Relaxed structures from a DFT study of the reaction Si-CH3 + H2 → Si-H + CH4 of one molecule with one Si-CH3 bond in organosilicate glass (SiCOH) with one methyl group to each Si (modelled as Si22C22O33H66)

They can include metastable forms, forms that only their symmetry keeps from distorting, and reference structures, such as a clean host or a free molecule. Many lattices were held, and may come from another functional. Learned potentials proposed many of the starting structures, and made any amorphous part.

A cell of the film with the gas or its products, at a minimum along the reaction's path (22 C, 68 H, 33 O and 22 Si atoms), relaxed in r2SCAN+rVV10:
145
Lattice="11.0894 -0.0019 -0.0105 -0.0254 12.0279 0.3979 -0.02 0.3939 12.4046" pbc="T T T"
H 0.714 1.828 0.221
Si 4.597 3.459 0.229
C 5.659 1.959 0.311
C 0.66 2.92 0.279
O 1.279 7.095 0.274
H 10.704 3.186 0.44
H 8.418 0.444 0.584
O 5.457 4.759 0.719
O 6.091 7.292 0.98
Si 6.301 8.922 1.066
H 8.495 11.753 1.149
O 3.319 3.29 1.224
H 6.007 1.784 1.334
O 3.604 6.55 1.286
H 3.918 9.496 1.303
Si 1.758 3.51 1.632
Si 5.144 6.113 1.572
Si 2.019 6.586 1.636
H 10.753 0.071 1.777
O 7.653 9.199 1.949
C 4.824 9.687 1.89
H 9.05 2.519 1.964
H 9.476 4.24 2.019
O 1.502 5.084 1.982
H 9.975 7.059 2
H 4.944 10.772 1.986
H 7.782 3.738 2.165
H 8.421 6.277 2.301
H 0.832 10.802 2.259
C 8.812 3.479 2.438
C 9.185 6.923 2.742
H 1.097 0.261 2.806
H 2.015 8.733 2.825
H 4.666 9.281 2.897
C 0.327 11.572 2.853
H 7.265 11.906 2.916
O 1.475 2.681 2.998
C 1.711 7.708 3.06
Si 8.456 8.544 3.203
C 5.391 5.816 3.372
H 0.665 7.734 3.375
H 5.949 0.451 3.522
H 6.418 5.542 3.635
H 9.61 6.401 3.602
O 9.635 9.553 3.633
H 4.736 4.999 3.699
H 2.312 7.383 3.918
C 6.829 11.867 3.916
H 5.134 6.707 3.956
H 6.532 10.831 4.105
Si 10.494 10.791 4.232
Si 9.012 3.323 4.264
O 7.391 8.368 4.431
Si 1.065 2.851 4.569
O 10.579 3.195 4.666
Si 8.038 0.427 4.796
O 8.168 2.041 4.771
H 1.971 5.124 4.831
H 4.334 1.284 4.905
O 8.411 4.621 5.034
H 3.747 11.669 4.963
O 9.495 11.833 4.973
O 1.33 1.417 5.285
H 3.155 3.896 5.31
O 0.444 10.203 5.342
C 3.956 0.365 5.368
C 2.094 4.17 5.353
H 10.361 7.134 5.612
H 0 5.577 6.047
Si 7.294 8.179 6.043
H 4.864 8.111 6.224
Si 2.412 0.735 6.293
C 10.328 6.303 6.326
H 5.461 9.784 6.32
H 1.844 4.311 6.409
Si 8.668 5.494 6.381
O 7.485 6.615 6.446
H 1.683 7.845 6.353
H 4.726 12.005 6.409
C 5.653 8.752 6.631
O 8.518 9.04 6.688
O 7.432 12.034 6.653
Si 0.875 10.095 6.903
C 1.902 8.581 7.132
H 2.967 8.821 7.087
H 10.605 6.697 7.307
O 1.719 11.422 7.329
O 2.771 1.765 7.507
O 8.53 4.513 7.671
H 5.589 8.706 7.724
O 10.648 10.043 7.849
O 9.082 1.155 7.984
H 3.517 6.223 8.012
H 1.69 8.117 8.098
Si 9.153 9.499 8.102
H 4.875 5.11 8.221
Si 7.801 12.162 8.228
H 5.98 1.651 8.345
O 0.418 2.012 8.586
C 6.352 0.712 8.771
C 4.183 5.768 8.756
O 8.25 10.677 8.753
Si 2.003 2.172 8.887
O 9.145 8.241 9.113
H 5.514 12.007 9.125
Si 10.038 1.704 9.182
O 2.285 3.737 9.22
H 4.769 6.57 9.215
Si 8.786 4.525 9.281
O 9.847 5.722 9.604
O 9.418 3.102 9.741
H 3.285 8.66 9.681
H 6.589 0.887 9.826
H 6.48 4.029 9.961
Si 3.175 4.851 9.995
H 6.784 5.767 9.984
C 2.607 1.071 10.238
C 7.224 4.791 10.209
Si 9.898 7.25 10.16
O 0.371 7.708 10.22
H 3.698 1.144 10.305
H 2.327 12.058 10.406
C 10.145 0.421 10.503
H 10.666 11.584 10.505
C 3.019 8.623 10.742
O 2.191 5.873 10.796
H 2.704 9.627 11.047
O 4.077 4.074 11.104
Si 1.695 7.394 11.105
H 2.191 1.323 11.218
H 5.66 9.922 11.154
H 9.129 12.094 11.201
H 7.399 4.751 11.289
H 3.917 8.362 11.313
H 7.395 9.585 11.257
H 10.661 0.774 11.399
H 0.93 3.729 11.713
H 8.031 7.181 11.77
C 9.113 7.338 11.811
C 6.548 10.031 11.787
H 6.748 11.105 11.881
H 6.519 2.465 12.074
H 9.299 8.3 12.298
H 5.09 1.463 12.389
H 9.537 6.556 12.449

A cell of the film with the gas or its products, at a minimum along the reaction's path (22 C, 68 H, 33 O and 22 Si atoms), relaxed in r2SCAN+rVV10:
145
Lattice="11.0894 -0.0019 -0.0105 -0.0254 12.0279 0.3979 -0.02 0.3939 12.4046" pbc="T T T"
Si 4.744 3.471 0.129
C 5.829 1.985 0.193
H 0.955 1.775 0.27
O 1.407 7.11 0.283
C 0.797 2.854 0.367
H 10.842 3.006 0.637
O 5.594 4.785 0.594
O 6.248 7.287 0.97
Si 6.446 8.915 1.093
H 6.168 1.793 1.215
O 3.492 3.31 1.156
O 3.75 6.563 1.256
H 4.068 9.477 1.405
Si 5.287 6.097 1.513
Si 1.951 3.507 1.638
Si 2.169 6.59 1.63
H 3.404 0.088 1.768
H 8.982 2.439 1.913
H 9.402 4.161 1.885
H 10.122 7.065 1.933
O 7.819 9.182 1.946
H 3.345 0.778 2.042
O 1.671 5.079 1.974
C 4.986 9.638 1.981
H 5.119 10.716 2.115
H 10.461 11.973 2.113
H 7.734 3.659 2.195
H 8.589 6.24 2.234
H 0.806 10.948 2.182
C 8.784 3.409 2.384
H 0.821 0.467 2.654
C 9.347 6.888 2.683
H 2.092 8.74 2.816
C 0.186 11.632 2.773
H 7.474 12.005 2.902
O 1.778 2.691 3.033
H 4.848 9.194 2.974
C 1.859 7.7 3.063
Si 8.594 8.482 3.193
C 5.525 5.715 3.3
H 0.826 7.665 3.415
H 6.106 0.505 3.47
H 9.799 6.353 3.52
H 4.895 4.861 3.576
H 6.557 5.47 3.566
O 9.759 9.469 3.708
H 5.226 6.567 3.921
H 2.508 7.414 3.9
C 6.992 11.929 3.884
H 6.698 10.883 4.018
Si 9.133 3.319 4.194
Si 10.568 10.773 4.227
O 7.493 8.265 4.382
O 10.729 3.247 4.477
Si 1.213 2.886 4.553
Si 8.157 0.433 4.83
O 8.375 2.036 4.815
H 2.111 5.157 4.874
H 4.448 1.416 5.034
O 8.55 4.631 4.953
H 3.868 11.821 5.003
O 9.578 11.747 5.065
O 1.396 1.462 5.314
O 0.637 10.259 5.253
C 4.054 0.479 5.445
C 2.176 4.206 5.413
H 3.234 3.925 5.469
H 10.377 7.302 5.591
H 0.105 5.742 5.759
Si 7.357 8.118 5.996
H 4.918 7.99 6.142
C 10.436 6.389 6.194
H 5.475 9.678 6.195
Si 2.472 0.781 6.333
Si 8.819 5.501 6.3
H 1.763 7.851 6.338
H 1.829 4.357 6.441
O 7.589 6.567 6.438
C 5.688 8.66 6.537
H 4.803 12.086 6.491
O 8.531 9.034 6.65
O 7.485 12.074 6.666
Si 0.974 10.12 6.839
C 1.972 8.595 7.112
H 3.041 8.822 7.088
H 10.782 6.669 7.193
O 1.814 11.429 7.314
O 2.738 1.781 7.594
O 8.788 4.498 7.577
H 5.611 8.647 7.631
O 10.694 10.081 7.707
H 3.314 6.066 7.906
H 4.653 4.917 8.03
Si 9.225 9.507 8.029
O 9.013 1.171 8.134
H 1.732 8.15 8.081
H 5.86 1.48 8.348
Si 7.797 12.131 8.259
C 4.037 5.622 8.599
O 8.317 10.652 8.727
C 6.28 0.555 8.76
O 0.399 1.793 8.776
Si 1.978 2.068 9.008
H 4.692 6.42 8.963
O 9.3 8.255 9.038
H 5.493 11.801 9.066
Si 8.914 4.589 9.2
Si 9.976 1.698 9.334
O 2.169 3.638 9.386
O 9.992 5.76 9.556
H 6.899 5.918 9.621
H 3.401 8.596 9.648
H 6.544 4.189 9.687
H 6.466 0.713 9.827
O 9.481 3.182 9.773
Si 3.153 4.783 9.98
C 7.282 4.95 9.962
Si 10.028 7.285 10.116
O 0.5 7.741 10.224
C 2.689 0.959 10.299
H 3.772 1.11 10.366
H 2.486 11.943 10.415
C 3.177 8.562 10.718
C 9.891 0.563 10.786
O 2.259 5.846 10.83
H 10.197 11.584 10.908
O 4.185 4.065 11.014
H 2.917 9.576 11.04
H 7.34 4.98 11.054
Si 1.813 7.387 11.112
H 8.868 0.48 11.171
H 5.735 9.978 11.221
H 2.261 1.127 11.291
H 4.084 8.26 11.252
H 7.482 9.69 11.269
H 10.524 0.919 11.604
H 8.113 7.24 11.663
C 9.194 7.38 11.742
H 0.931 3.713 11.793
C 6.634 10.086 11.836
H 6.694 2.521 11.967
H 6.806 11.16 11.975
H 5.274 1.489 12.249
H 9.377 8.337 12.242
H 9.583 6.588 12.39

A cell of the film with the gas or its products, at a minimum along the reaction's path (22 C, 68 H, 33 O and 22 Si atoms), relaxed in r2SCAN+rVV10:
145
Lattice="11.0894 -0.0019 -0.0105 -0.0254 12.0279 0.3979 -0.02 0.3939 12.4046" pbc="T T T"
C 5.921 2.094 0.102
H 0.959 1.678 0.215
O 1.374 7.097 0.236
C 0.798 2.755 0.311
O 5.506 4.883 0.511
H 10.851 2.906 0.61
O 6.155 7.373 0.908
Si 6.418 8.989 0.906
H 6.281 1.927 1.121
O 3.506 3.258 1.052
O 3.686 6.637 1.332
Si 1.97 3.44 1.549
Si 5.232 6.165 1.48
H 5.225 9.668 1.461
Si 2.086 6.556 1.601
H 10.758 0.053 1.697
H 8.983 2.527 1.817
H 9.402 4.25 1.794
O 1.656 5.009 1.85
H 9.972 7.132 1.909
O 7.697 9.3 1.873
H 7.74 3.742 2.131
H 8.399 6.374 2.158
H 0.929 10.876 2.173
C 8.794 3.493 2.299
H 7.587 0.232 2.37
C 9.167 6.988 2.632
H 1.101 0.355 2.707
H 1.693 8.637 2.844
C 0.378 11.612 2.769
O 1.834 2.655 2.967
C 1.605 7.569 3.053
Si 8.487 8.62 3.125
C 5.569 5.748 3.242
H 3.552 10.37 3.157
H 6.173 0.643 3.362
H 0.58 7.372 3.37
H 4.96 4.881 3.529
H 6.613 5.506 3.458
H 9.567 6.431 3.481
O 9.705 9.587 3.546
H 4.194 8.768 3.587
C 7.072 12.085 3.733
H 6.802 11.026 3.765
H 5.291 6.581 3.897
H 2.264 7.352 3.9
C 3.976 9.768 3.965
Si 9.177 3.4 4.101
Si 10.595 10.795 4.159
O 10.778 3.34 4.347
H 4.9 10.228 4.311
H 3.947 0.356 4.378
O 7.433 8.488 4.371
Si 1.245 2.922 4.465
Si 8.217 0.518 4.721
O 8.444 2.119 4.754
H 2.17 5.187 4.778
H 3.258 9.706 4.784
O 8.598 4.709 4.864
O 9.638 11.832 4.957
O 0.561 10.171 5.234
O 1.363 1.52 5.277
H 4.542 1.748 5.293
C 2.233 4.233 5.311
C 4.093 0.752 5.387
H 3.289 3.945 5.355
H 10.483 7.319 5.504
H 0.171 5.748 5.757
Si 7.427 8.243 5.981
C 10.499 6.425 6.138
Si 8.862 5.576 6.211
Si 2.48 0.86 6.267
H 1.898 4.383 6.343
O 7.653 6.666 6.312
H 1.889 7.895 6.288
H 5.003 8.191 6.324
H 4.796 12.146 6.299
O 7.527 12.124 6.54
O 8.685 9.086 6.587
H 5.641 9.83 6.57
C 5.837 8.767 6.737
Si 1.005 10.134 6.797
H 10.812 6.733 7.14
C 1.999 8.61 7.109
O 1.908 11.438 7.147
H 3.06 8.856 7.208
O 8.781 4.573 7.487
O 2.67 1.803 7.581
O 10.773 10.178 7.743
H 3.201 6.017 7.818
H 5.868 8.59 7.819
H 4.535 4.86 7.919
H 1.673 8.119 8.03
Si 9.293 9.592 7.997
O 8.946 1.26 8.083
Si 7.777 12.187 8.145
H 5.785 1.477 8.174
C 3.941 5.578 8.495
C 6.214 0.558 8.59
O 8.329 10.727 8.63
O 0.346 1.739 8.803
H 4.612 6.377 8.824
H 5.449 11.787 8.86
Si 1.923 2.045 9.007
O 9.323 8.364 9.04
Si 8.905 4.669 9.108
Si 9.9 1.752 9.306
O 2.093 3.613 9.405
O 9.985 5.839 9.455
H 6.896 6.012 9.504
H 6.526 4.287 9.581
H 3.419 8.621 9.65
H 6.357 0.71 9.665
O 9.477 3.271 9.694
Si 3.108 4.768 9.923
C 7.268 5.043 9.857
Si 10.052 7.341 10.067
O 0.532 7.771 10.168
C 2.683 0.925 10.26
H 3.764 1.094 10.303
H 2.492 11.911 10.361
C 3.215 8.542 10.722
C 9.704 0.664 10.785
O 2.253 5.845 10.794
O 4.193 4.075 10.92
H 7.315 5.081 10.95
H 9.847 11.641 10.923
H 5.843 9.928 10.98
Si 1.822 7.39 11.078
H 2.997 9.546 11.102
H 7.556 9.494 11.102
H 8.7 0.746 11.217
H 4.123 8.186 11.221
H 2.278 1.065 11.265
H 10.42 0.942 11.565
C 6.736 10.008 11.61
H 0.904 3.611 11.732
H 8.172 7.215 11.661
C 9.252 7.379 11.714
H 7.002 11.07 11.666
H 6.771 2.669 11.865
H 5.409 1.569 12.171
H 9.43 8.326 12.232
H 9.679 6.58 12.329
Si 4.733 3.907 12.444

A cell of the film after the reaction, with the volatile product taken out (21 C, 64 H, 33 O and 22 Si atoms), relaxed in r2SCAN+rVV10:
140
Lattice="11.0894 -0.0019 -0.0105 -0.0254 12.0279 0.3979 -0.02 0.3939 12.4046" pbc="T T T"
C 5.856 2.057 0.119
H 1.015 1.828 0.172
C 0.829 2.896 0.325
O 1.363 7.103 0.261
O 5.617 4.857 0.539
H 10.876 3.002 0.625
O 6.211 7.38 0.923
H 6.235 1.883 1.131
O 3.526 3.357 1.112
O 3.735 6.595 1.18
Si 6.43 8.987 1.163
Si 5.277 6.162 1.457
Si 1.986 3.532 1.603
Si 2.164 6.61 1.595
H 8.977 2.472 1.838
H 9.438 4.183 1.81
H 10.166 7.089 1.793
O 7.885 9.208 1.869
O 1.694 5.098 1.967
H 10.621 12.02 2.036
H 7.761 3.72 2.129
H 5.361 9.459 2.083
H 0.916 10.932 2.145
H 8.656 6.255 2.183
C 8.806 3.446 2.312
H 0.973 0.453 2.617
C 9.429 6.917 2.582
C 0.311 11.643 2.718
H 2.257 8.753 2.764
H 7.492 12.048 2.813
O 1.821 2.696 2.988
C 1.904 7.747 3.015
Si 8.674 8.504 3.11
C 5.515 5.793 3.245
H 0.86 7.829 3.329
H 6.129 0.545 3.388
H 9.924 6.398 3.406
H 4.88 4.946 3.533
H 6.548 5.543 3.509
O 9.83 9.501 3.621
C 7.01 11.962 3.795
H 5.225 6.655 3.856
H 2.489 7.407 3.877
H 6.708 10.917 3.916
Si 9.159 3.347 4.12
Si 10.628 10.809 4.154
O 7.57 8.263 4.288
O 10.754 3.258 4.402
Si 1.237 2.898 4.499
Si 8.185 0.46 4.738
O 8.389 2.066 4.736
H 2.143 5.166 4.821
O 8.587 4.665 4.878
O 9.613 11.793 4.947
H 3.889 11.878 4.946
H 4.485 1.456 5.021
O 0.666 10.294 5.214
O 1.41 1.478 5.269
C 4.077 0.514 5.405
H 3.249 3.931 5.439
C 2.193 4.218 5.367
H 10.419 7.341 5.536
H 0.145 5.777 5.661
Si 7.404 8.144 5.901
H 4.96 8.006 6.031
H 5.511 9.696 6.049
C 10.482 6.415 6.118
Si 8.864 5.531 6.226
Si 2.492 0.81 6.292
H 1.789 7.886 6.294
H 1.833 4.377 6.388
O 7.639 6.602 6.372
C 5.726 8.687 6.415
H 4.816 12.095 6.445
O 8.566 9.083 6.545
O 7.532 12.085 6.579
Si 0.997 10.153 6.799
H 10.84 6.674 7.12
C 1.987 8.624 7.077
H 3.058 8.846 7.072
O 1.843 11.457 7.279
O 2.751 1.818 7.547
O 8.837 4.523 7.499
H 5.646 8.698 7.508
O 10.711 10.122 7.657
H 3.268 6.096 7.847
Si 9.241 9.53 7.943
H 4.636 4.984 7.981
H 1.731 8.17 8.039
O 9.043 1.175 8.063
Si 7.821 12.144 8.175
H 5.891 1.508 8.268
C 4.001 5.676 8.544
C 6.301 0.574 8.669
O 0.416 1.809 8.739
O 8.32 10.66 8.654
H 4.633 6.495 8.901
O 9.307 8.249 8.913
Si 1.994 2.091 8.966
H 5.508 11.828 8.961
Si 8.916 4.6 9.126
Si 9.985 1.71 9.276
O 2.178 3.658 9.354
H 6.862 5.891 9.448
O 9.974 5.774 9.528
H 6.544 4.159 9.574
H 3.309 8.693 9.634
H 6.484 0.714 9.739
O 9.476 3.193 9.703
C 7.258 4.946 9.837
Si 3.139 4.829 9.933
Si 9.983 7.312 10.051
C 2.719 0.969 10.237
O 0.448 7.774 10.214
H 3.798 1.139 10.317
H 2.539 11.958 10.325
C 9.884 0.581 10.732
C 3.117 8.608 10.708
O 2.222 5.88 10.772
H 7.289 5.019 10.928
H 10.241 11.614 10.875
O 4.191 4.144 10.969
H 8.851 0.46 11.078
Si 1.767 7.412 11.087
H 2.858 9.604 11.083
H 2.279 1.101 11.23
H 4.042 8.292 11.202
H 7.144 9.978 11.274
H 7.974 7.372 11.453
H 5.411 10.29 11.499
H 10.471 0.969 11.57
C 9.051 7.463 11.619
H 0.926 3.804 11.77
H 6.696 2.575 11.856
C 6.39 10.33 11.987
H 9.236 8.421 12.117
H 5.284 1.557 12.215
H 6.606 11.381 12.211
H 9.344 6.666 12.308
Si 4.747 3.933 12.479

A cell of the film after the gas was taken out (22 C, 66 H, 33 O and 22 Si atoms), relaxed in r2SCAN+rVV10:
143
Lattice="11.0894 -0.0019 -0.0105 -0.0254 12.0279 0.3979 -0.02 0.3939 12.4046" pbc="T T T"
C 5.79 2.014 0.216
Si 4.688 3.486 0.168
H 0.922 1.723 0.296
O 1.291 7.069 0.319
C 0.76 2.801 0.39
O 5.524 4.809 0.638
H 10.802 2.952 0.65
O 6.119 7.335 0.991
Si 6.318 8.964 1.101
H 6.157 1.838 1.232
O 3.444 3.29 1.199
O 3.643 6.55 1.28
H 3.936 9.495 1.402
Si 5.191 6.124 1.543
Si 1.898 3.467 1.671
Si 2.064 6.554 1.661
H 8.937 2.477 1.901
H 9.388 4.193 1.892
H 10.019 7.102 1.935
O 7.694 9.229 1.949
O 1.59 5.036 2.001
C 4.85 9.698 1.972
H 4.952 10.784 2.072
H 10.59 12.02 2.13
H 7.71 3.716 2.185
H 8.478 6.287 2.224
H 0.835 10.87 2.235
C 8.754 3.447 2.38
H 0.95 0.376 2.73
C 9.235 6.933 2.677
C 0.256 11.598 2.813
H 2.002 8.696 2.855
H 7.402 12.011 2.892
H 4.722 9.281 2.978
O 1.722 2.656 3.067
C 1.753 7.659 3.097
Si 8.491 8.533 3.184
C 5.438 5.765 3.333
H 0.717 7.637 3.442
H 6.052 0.536 3.473
H 9.675 6.397 3.521
H 4.81 4.913 3.623
H 6.472 5.524 3.598
O 9.668 9.522 3.668
H 5.14 6.624 3.945
H 2.393 7.362 3.938
C 6.93 11.947 3.879
H 6.623 10.906 4.023
Si 9.082 3.34 4.192
Si 10.522 10.778 4.229
O 7.411 8.32 4.393
O 10.672 3.25 4.5
Si 1.152 2.871 4.582
Si 8.109 0.455 4.811
O 8.302 2.061 4.798
O 8.496 4.654 4.947
H 2.053 5.14 4.908
H 4.363 1.426 5.045
H 3.793 11.832 4.999
O 9.541 11.796 5.025
O 0.531 10.212 5.293
C 3.981 0.481 5.448
O 1.316 1.45 5.354
C 2.122 4.186 5.441
H 3.181 3.905 5.488
H 10.33 7.297 5.582
H 0.053 5.742 5.821
Si 7.295 8.145 6.005
C 10.372 6.402 6.213
H 4.858 8.021 6.176
H 5.419 9.707 6.241
Si 8.752 5.519 6.299
Si 2.405 0.765 6.355
O 7.525 6.588 6.423
H 1.704 7.834 6.37
H 1.784 4.332 6.472
H 4.74 12.086 6.48
C 5.633 8.685 6.572
O 8.484 9.045 6.657
O 7.456 12.082 6.652
Si 0.898 10.099 6.873
H 10.69 6.714 7.212
C 1.894 8.573 7.154
H 2.962 8.804 7.155
O 1.756 11.404 7.322
O 2.682 1.753 7.622
O 8.706 4.511 7.573
H 5.567 8.661 7.666
O 10.628 10.085 7.758
H 3.23 6.056 7.935
O 8.985 1.165 8.13
H 4.582 4.923 8.068
H 1.637 8.119 8.114
Si 9.151 9.516 8.051
Si 7.749 12.149 8.247
H 5.832 1.537 8.306
C 3.956 5.622 8.632
C 6.231 0.608 8.729
O 8.232 10.663 8.732
O 0.362 1.744 8.839
Si 1.94 2.038 9.046
H 4.599 6.43 8.994
H 5.432 11.867 9.032
O 9.202 8.264 9.062
Si 8.841 4.583 9.195
Si 9.922 1.689 9.352
O 2.119 3.61 9.419
O 9.898 5.768 9.559
H 6.804 5.872 9.636
H 6.478 4.138 9.688
H 3.283 8.616 9.705
H 6.409 0.77 9.798
O 9.442 3.187 9.755
Si 3.076 4.779 10.013
C 7.205 4.907 9.966
Si 9.923 7.286 10.137
C 2.685 0.936 10.325
O 0.395 7.741 10.264
H 3.763 1.115 10.39
H 2.51 11.919 10.432
C 9.774 0.581 10.82
O 2.153 5.834 10.842
C 3.066 8.556 10.776
H 10.06 11.588 10.972
O 4.114 4.09 11.06
H 7.269 4.929 11.059
Si 1.705 7.37 11.148
H 2.801 9.561 11.122
H 8.741 0.533 11.185
H 5.598 10.031 11.231
H 2.255 1.083 11.32
H 3.978 8.247 11.297
H 7.336 9.688 11.261
H 10.398 0.941 11.644
H 7.99 7.221 11.66
H 0.9 3.658 11.816
C 9.07 7.367 11.753
C 6.508 10.116 11.834
H 6.638 2.547 11.967
H 6.716 11.185 11.961
H 5.235 1.509 12.296
H 9.239 8.323 12.257
H 9.456 6.576 12.404

A cell of the film with the gas or its products, at a minimum along the reaction's path (22 C, 68 H, 33 O and 22 Si atoms), relaxed in r2SCAN+rVV10:
145
Lattice="11.7805 -0.0868 0.4694 -0.0951 12.0112 -0.5051 0.4679 -0.5009 11.1745" pbc="T T T"
O 1.046 5.533 0.036
O 0.851 10.7 0.26
C 10.478 0.192 0.535
H 10.932 1.187 0.537
Si 2.437 10.773 0.632
Si 2.525 5.645 0.723
H 7.876 9.311 0.687
H 2.742 1.196 0.901
H 5.474 8.874 0.873
H 10.128 3.529 1.002
O 2.773 7.201 1.09
C 8.765 8.8 1.068
H 7.216 11.655 1.07
O 7.136 2.688 1.181
H 9.254 5.055 1.16
H 10.131 -0.021 1.551
C 3.096 0.446 1.614
H 4.189 0.466 1.573
H 8.425 7.92 1.626
C 9.556 4.151 1.699
H 5.635 7.308 1.675
C 5.252 8.329 1.797
H 9.263 9.477 1.763
O 2.725 9.729 1.845
H 2.526 3.528 2.012
C 6.753 11.82 2.049
H 0.773 1.545 2.083
Si 3.429 8.28 2.13
C 2.692 4.588 2.225
H 6.034 0.524 2.408
Si 8.086 3.261 2.384
H 6.326 10.878 2.402
H 10.239 4.462 2.495
H 2.786 0.74 2.62
H 3.721 4.682 2.595
H 5.813 8.797 2.613
C 0.134 2.051 2.807
H 0.39 3.114 2.815
H 10.879 1.876 2.945
H 6.743 5.255 2.944
H 2.015 4.886 3.031
H 11.248 9.04 3.046
O 8.593 1.955 3.24
O 9.225 11.514 3.421
C 7.037 4.337 3.467
Si 8.052 0.51 3.747
H 6.124 3.805 3.758
H 9.764 8.46 3.825
C 3.06 7.802 3.879
H 1.983 7.686 4.043
C 10.661 9.068 3.971
H 3.546 6.857 4.141
H 3.409 11.166 4.136
H 7.552 4.621 4.39
H 4.662 0.48 4.48
Si 0.259 1.342 4.492
Si 10.266 10.8 4.456
O 11.645 11.659 4.475
H 10.153 6.015 4.62
H 3.427 8.562 4.58
H 11.255 8.603 4.765
H 7.466 8.8 4.902
H 9.869 5.412 4.952
O 1.735 1.564 5.123
H 4.038 4.814 5.053
H 0.596 4.898 5.101
C 4.059 -0.081 5.199
O 7.325 0.704 5.193
H 6.642 10.315 5.305
H 1.379 9.82 5.351
H 4.646 11.429 5.388
C 7.125 9.431 5.732
O 10.916 1.979 5.878
H 5.445 5.518 5.871
O 9.587 10.853 5.946
C 4.495 4.998 6.03
Si 2.894 1.008 6.119
C 1.051 4.962 6.096
H 1.69 5.849 6.113
H 1.678 4.076 6.233
O 6.189 2.798 6.339
H 6.372 8.865 6.289
H 7.648 6.548 6.378
C 1.09 9.605 6.385
Si 7.169 1.537 6.562
H 3.833 5.659 6.594
H 1.294 8.55 6.583
O 3.61 2.335 6.719
Si 8.554 9.925 6.799
Si 4.799 3.418 6.923
H 11.788 9.665 6.937
O 8.588 2.056 7.094
H 8.248 5.121 7.234
Si 10.179 2.29 7.285
O 9.387 8.634 7.301
O 2.217 0.196 7.356
C 7.954 6.167 7.359
Si 1.962 10.739 7.54
O 10.354 3.879 7.575
O 6.485 0.573 7.677
O 10.801 6.468 7.67
Si 11.497 5.001 7.821
H 5.173 7.806 7.809
O 3.448 10.166 7.903
H 7.086 6.198 8.022
Si 9.367 7.169 8.004
O 8.061 10.769 8.107
H 10.705 0.223 8.492
O 4.943 3.704 8.515
H 1.442 7.674 8.493
C 10.835 1.294 8.675
H 11.902 1.479 8.838
H 2.797 6.57 8.817
C 5.347 8.201 8.814
H 7.698 3.744 8.917
O 1.129 10.956 8.917
Si 6.976 -0.203 9.02
H 6.429 8.293 8.963
Si 4.515 9.828 9.084
O 5.62 11.025 9.133
H 2.111 2.815 9.203
O 12.041 4.804 9.35
C 1.955 7.104 9.274
H 2.993 1.312 9.498
H 4.98 7.454 9.527
H 10.302 1.544 9.597
O 9.286 7.375 9.616
C 2.817 2.321 9.88
Si 4.378 3.291 9.986
C 7.971 3.699 9.973
H 9.062 3.66 10.036
Si 0.784 5.91 10.047
H 2.359 7.811 10.002
O 7.549 0.845 10.105
O 11.236 9.05 10.31
H 7.644 4.639 10.436
O 3.764 9.791 10.514
O 5.534 2.436 10.75
Si 12.05 10.41 10.685
Si 7.156 2.274 10.805
O 4.116 4.685 10.801
Si 10.294 7.823 10.821
H 2.319 2.244 10.853
H 10.077 -0.289 11.044
O 11.279 6.573 11.183
